Relaxed structures: R-3m PdCoO2(0001) on I4/mmm WSi2(001)

15 cells of PdCoO2(0001) on 10 of WSi2(001), with [5-720] along [130]; the film is strained by +1.7% and −2.1% in the plane and +0.3% along its normal. The learned potential PET-MAD placed the film on the substrate, for up to three pairs of terminations. DFT then relaxed up to 6 Å on each side of the interface, with the rest of the substrate held and the rest of the film rigid, and the same atoms of each slab alone.

The interface (30 Co, 60 O, 30 Pd, 60 Si and 30 W atoms), relaxed in r2SCAN+rVV10:
210
Lattice="3.2036 9.6108 0 -9.6108 3.2036 0 0 0 35.84" pbc="T T F"
Si -4.8 1.6 6.962
Si -1.596 1.6 6.962
Si -8.003 4.804 6.962
Si -4.8 4.804 6.962
Si -1.596 4.804 6.962
Si -8.003 8.007 6.962
Si -4.8 8.007 6.962
Si -1.596 8.007 6.962
Si 1.607 8.007 6.962
Si -4.8 11.211 6.962
W -9.608 3.203 8.239
W -6.405 3.203 8.239
W -3.201 3.203 8.239
W 0.003 3.203 8.239
W -6.405 6.407 8.239
W -3.201 6.407 8.239
W 0.003 6.406 8.239
W -6.405 9.61 8.239
W -3.201 9.61 8.239
W 0.003 9.61 8.239
Si -4.802 1.6 9.49
Si -1.598 1.6 9.49
Si -8.005 4.804 9.49
Si -4.802 4.804 9.49
Si -1.598 4.804 9.49
Si -8.005 8.007 9.49
Si -4.802 8.007 9.49
Si -1.598 8.007 9.49
Si 1.605 8.007 9.49
Si -4.802 11.211 9.49
Si -9.61 3.203 10.795
Si -6.406 3.203 10.795
Si -3.202 3.203 10.795
Si 0.001 3.203 10.795
Si -6.406 6.406 10.795
Si -3.202 6.406 10.795
Si 0.001 6.406 10.795
Si -6.406 9.61 10.795
Si -3.202 9.61 10.795
Si 0.001 9.61 10.795
W -4.805 1.602 12.085
W -1.602 1.602 12.085
W -8.009 4.805 12.085
W -4.805 4.805 12.085
W -1.602 4.805 12.085
W 1.602 4.805 12.085
W -4.805 8.009 12.085
W -1.602 8.009 12.085
W 1.602 8.009 12.085
W -4.805 11.213 12.085
Si -0.001 0.007 13.396
Si -6.413 3.206 13.398
Si -3.203 3.203 13.401
Si 0.006 3.201 13.397
Si -6.406 6.401 13.396
Si -3.204 6.399 13.387
Si -0.002 6.394 13.395
Si -6.408 9.612 13.409
Si -3.202 9.625 13.394
Si 0 9.62 13.387
Si -4.815 1.627 14.713
Si -1.606 1.608 14.716
Si -8.008 4.805 14.719
Si -4.801 4.799 14.716
Si -1.593 4.781 14.714
Si -7.996 7.995 14.723
Si -4.797 8.013 14.687
Si -1.602 8.01 14.663
Si 1.591 8.008 14.689
Si -4.821 11.229 14.723
W -3.193 6.396 15.943
W -0.012 9.625 15.941
W -0.016 0.018 15.968
W -6.415 3.226 15.981
W -3.203 3.201 16.003
W 0.008 3.179 15.98
W -6.391 6.393 15.966
W -0.012 6.384 15.962
W -6.411 9.612 16.038
W -3.195 9.637 15.959
Si -1.603 8.015 17.125
Si -4.817 7.979 17.157
Si 1.613 8.051 17.161
Si -1.631 1.5 17.295
Si -8.001 4.811 17.302
Si 1.457 4.758 17.265
Si -4.777 4.911 17.289
Si -1.659 4.869 17.276
Si -1.55 11.146 17.279
Si -4.669 11.257 17.268
Pd -0.371 0.439 18.937
Pd 0.79 3.013 18.939
Pd -4.548 3.244 18.879
Pd -1.897 3.17 18.883
Pd -7.235 3.379 18.942
Pd -3.173 5.778 18.933
Pd -6.067 5.945 18.932
Pd -0.045 10.222 18.933
Pd -0.266 5.634 18.963
Pd -2.942 10.36 18.963
Pd -7.131 8.499 19.136
Pd -5.689 10.686 19.134
Pd 1.227 7.829 19.279
Pd -1.604 7.99 19.285
Pd -4.436 8.149 19.28
O -0.538 0.522 21.134
O 0.949 2.889 21.123
O -1.821 3.092 21.109
O -4.614 3.299 21.109
O -7.387 3.506 21.126
O -3.113 5.671 21.138
O -5.899 5.88 21.131
O -0.114 10.341 21.137
O -0.322 5.462 21.163
O -7.148 8.44 21.24
O -2.897 10.551 21.162
O -5.674 10.774 21.24
O 1.158 7.78 21.309
O -1.607 7.998 21.313
O -4.373 8.223 21.309
Co -0.489 2.166 22.098
Co -3.265 2.38 22.091
Co -6.041 2.594 22.107
Co 1.002 4.499 22.14
Co -1.774 4.712 22.107
Co -4.554 4.927 22.099
Co -7.328 5.147 22.103
Co -5.613 12.425 22.139
Co -0.276 7.056 22.215
Co -3.052 7.268 22.205
Co -5.83 7.482 22.181
Co 1.225 9.439 22.158
Co -1.548 9.651 22.167
Co -4.319 9.86 22.193
Co -7.105 10.06 22.212
O -1.926 1.468 23.085
O -4.699 1.683 23.09
O -0.446 3.78 23.085
O -3.217 3.997 23.074
O -5.99 4.216 23.079
O -8.765 4.444 23.087
O 1.063 6.106 23.136
O -1.722 6.307 23.124
O -4.503 6.525 23.116
O -7.285 6.754 23.102
O 2.567 8.515 23.129
O -0.209 8.723 23.137
O -2.978 8.925 23.142
O -5.76 9.12 23.142
O -4.267 11.507 23.11
Pd -1.923 1.444 25.102
Pd -4.699 1.657 25.102
Pd -0.428 3.793 25.102
Pd -3.204 4.006 25.102
Pd -5.981 4.22 25.102
Pd -8.757 4.434 25.102
Pd 1.067 6.142 25.102
Pd -1.709 6.356 25.102
Pd -4.486 6.569 25.102
Pd -7.262 6.783 25.102
Pd 2.562 8.492 25.102
Pd -0.214 8.705 25.102
Pd -2.991 8.919 25.102
Pd -5.767 9.132 25.102
Pd -4.272 11.482 25.102
O -1.917 1.451 27.066
O -4.694 1.664 27.066
O -0.422 3.8 27.066
O -3.198 4.013 27.066
O -5.975 4.227 27.066
O -8.751 4.441 27.066
O 1.073 6.149 27.066
O -1.703 6.363 27.066
O -4.48 6.576 27.066
O -7.256 6.79 27.066
O 2.568 8.499 27.066
O -0.208 8.712 27.066
O -2.985 8.926 27.066
O -5.761 9.139 27.066
O -4.266 11.489 27.066
Co -0.581 0.518 28.055
Co 0.914 2.867 28.055
Co -1.863 3.081 28.055
Co -4.639 3.295 28.055
Co -7.416 3.508 28.055
Co -0.368 5.43 28.055
Co -3.144 5.644 28.055
Co -5.921 5.857 28.055
Co 1.127 7.78 28.055
Co -1.649 7.993 28.055
Co -4.426 8.207 28.055
Co -7.202 8.42 28.055
Co -0.154 10.342 28.055
Co -2.931 10.556 28.055
Co -5.707 10.77 28.055
O -0.52 2.151 28.924
O -3.297 2.364 28.924
O -6.073 2.578 28.924
O 0.975 4.5 28.924
O -1.802 4.713 28.924
O -4.578 4.927 28.924
O -7.355 5.141 28.924
O -0.307 7.063 28.924
O -3.083 7.276 28.924
O -5.86 7.49 28.924
O 1.188 9.412 28.924
O -1.588 9.626 28.924
O -4.365 9.839 28.924
O -7.141 10.053 28.924
O -5.646 12.402 28.924

The strained slab of R-3m PdCoO2(0001) alone (30 Co, 60 O and 30 Pd atoms), relaxed in r2SCAN+rVV10:
120
Lattice="3.2036 9.6108 0 -9.6108 3.2036 0 0 0 23.04" pbc="T T F"
Pd -0.56 0.527 6.619
Pd 0.935 2.877 6.619
Pd -1.841 3.09 6.619
Pd -4.618 3.304 6.619
Pd -7.394 3.517 6.619
Pd -0.346 5.439 6.619
Pd -3.123 5.653 6.619
Pd -5.899 5.866 6.619
Pd 1.149 7.789 6.619
Pd -1.628 8.002 6.619
Pd -4.404 8.216 6.619
Pd -7.181 8.429 6.619
Pd -0.133 10.352 6.619
Pd -2.909 10.565 6.619
Pd -5.686 10.779 6.619
O -0.551 0.528 8.664
O 0.944 2.878 8.663
O -1.832 3.091 8.663
O -4.609 3.305 8.664
O -7.385 3.518 8.663
O -0.338 5.441 8.663
O -3.114 5.654 8.663
O -5.89 5.868 8.663
O 1.158 7.79 8.663
O -1.619 8.004 8.664
O -4.395 8.217 8.663
O -7.171 8.431 8.664
O -0.124 10.353 8.663
O -2.9 10.566 8.663
O -5.676 10.78 8.663
Co -0.495 2.158 9.623
Co -3.271 2.372 9.624
Co -6.048 2.585 9.624
Co 1 4.507 9.623
Co -1.777 4.721 9.624
Co -4.553 4.935 9.623
Co -7.329 5.148 9.624
Co -0.281 7.07 9.624
Co -3.058 7.284 9.624
Co -5.834 7.497 9.624
Co 1.213 9.419 9.624
Co -1.563 9.633 9.624
Co -4.339 9.847 9.624
Co -7.116 10.06 9.624
Co -5.621 12.41 9.623
O -1.934 1.438 10.59
O -4.711 1.652 10.59
O -0.439 3.788 10.59
O -3.216 4.001 10.59
O -5.992 4.215 10.59
O -8.769 4.428 10.59
O 1.056 6.137 10.59
O -1.721 6.351 10.59
O -4.497 6.564 10.59
O -7.274 6.778 10.59
O 2.551 8.486 10.59
O -0.226 8.7 10.59
O -3.002 8.913 10.59
O -5.779 9.127 10.59
O -4.284 11.476 10.59
Pd -1.93 1.443 12.591
Pd -4.706 1.656 12.591
Pd -0.435 3.792 12.591
Pd -3.211 4.006 12.591
Pd -5.988 4.219 12.591
Pd -8.764 4.433 12.591
Pd 1.06 6.141 12.591
Pd -1.716 6.355 12.591
Pd -4.493 6.569 12.591
Pd -7.269 6.782 12.591
Pd 2.555 8.491 12.591
Pd -0.221 8.704 12.591
Pd -2.998 8.918 12.591
Pd -5.774 9.131 12.591
Pd -4.279 11.481 12.591
O -1.924 1.45 14.554
O -4.7 1.663 14.554
O -0.429 3.799 14.554
O -3.205 4.013 14.554
O -5.982 4.226 14.554
O -8.758 4.44 14.554
O 1.066 6.148 14.554
O -1.71 6.362 14.554
O -4.487 6.575 14.554
O -7.263 6.789 14.554
O 2.561 8.498 14.554
O -0.215 8.711 14.554
O -2.992 8.925 14.554
O -5.768 9.138 14.554
O -4.273 11.488 14.554
Co -0.588 0.517 15.543
Co 0.907 2.867 15.543
Co -1.87 3.08 15.543
Co -4.646 3.294 15.543
Co -7.423 3.507 15.543
Co -0.375 5.429 15.543
Co -3.151 5.643 15.543
Co -5.928 5.857 15.543
Co 1.12 7.779 15.543
Co -1.656 7.992 15.543
Co -4.433 8.206 15.543
Co -7.209 8.419 15.543
Co -0.161 10.342 15.543
Co -2.938 10.555 15.543
Co -5.714 10.769 15.543
O -0.527 2.15 16.413
O -3.304 2.363 16.413
O -6.08 2.577 16.413
O 0.968 4.499 16.413
O -1.809 4.713 16.413
O -4.585 4.926 16.413
O -7.362 5.14 16.413
O -0.314 7.062 16.413
O -3.09 7.275 16.413
O -5.867 7.489 16.413
O 1.181 9.411 16.413
O -1.595 9.625 16.413
O -4.372 9.838 16.413
O -7.148 10.052 16.413
O -5.653 12.401 16.413
